Relaxed structures: Fm-3m Ag(111) on Pm-3m Ni3Si(111)

3 cells of Ag(111) on 1 of Ni3Si(111), with [11-2] along [10-1]; the film is strained by −2.2% and −2.2% in the plane and +1.9% along its normal. The learned potential PET-MAD placed the film on the substrate, for up to three pairs of terminations. DFT then relaxed up to 6 Å on each side of the interface, with the rest of the substrate held and the rest of the film rigid, and the same atoms of each slab alone.

The interface (Ag15Ni18Si6), relaxed in r2SCAN+rVV10:
39
Lattice="4.8902 0 0 -2.4451 4.235 0 0 0 35.84" pbc="T T F"
Ni 0.002 1.432 7.001
Si 2.444 1.417 7.011
Ni -1.203 3.525 7.006
Ni 1.215 3.525 7
Si 0.004 2.826 8.946
Ni 1.216 0.71 8.985
Ni 3.663 0.707 8.98
Ni 2.444 2.828 8.984
Si 0.001 0.002 10.966
Ni -1.222 2.117 10.956
Ni 1.22 2.121 10.958
Ni -0.002 4.234 10.956
Si 2.441 1.413 12.912
Ni 0 1.416 12.962
Ni -1.223 3.526 12.961
Ni 1.216 3.529 12.963
Ni 1.242 0.708 14.939
Ni 3.653 0.716 14.934
Ni 2.446 2.805 14.942
Si 0.005 2.819 14.984
Si 4.877 0.008 16.769
Ni -1.223 2.123 16.979
Ni 1.217 2.112 16.972
Ni -0.002 4.221 16.977
Ag 2.496 1.346 19.301
Ag 0.054 2.758 19.289
Ag -2.386 4.161 19.261
Ag -0.745 1.339 21.67
Ag 1.696 2.761 21.672
Ag -0.756 4.168 21.674
Ag 0.895 1.359 24.06
Ag -1.55 2.771 24.06
Ag 0.895 4.183 24.06
Ag 2.527 1.355 26.453
Ag 0.082 2.767 26.453
Ag -2.363 4.178 26.453
Ag -0.734 1.358 28.859
Ag 1.712 2.77 28.859
Ag -0.734 4.181 28.859

The strained slab of Fm-3m Ag(111) alone (Ag15), relaxed in r2SCAN+rVV10:
15
Lattice="4.8902 0 0 -2.4451 4.235 0 0 0 23.04" pbc="T T F"
Ag 2.52 1.33 6.72
Ag 0.075 2.741 6.718
Ag -2.37 4.153 6.722
Ag -0.734 1.329 9.134
Ag 1.71 2.74 9.133
Ag -0.734 4.151 9.134
Ag 0.899 1.327 11.523
Ag -1.546 2.739 11.523
Ag 0.899 4.15 11.523
Ag 2.53 1.323 13.915
Ag 0.085 2.734 13.915
Ag -2.36 4.146 13.915
Ag -0.73 1.325 16.322
Ag 1.715 2.737 16.322
Ag -0.73 4.149 16.322
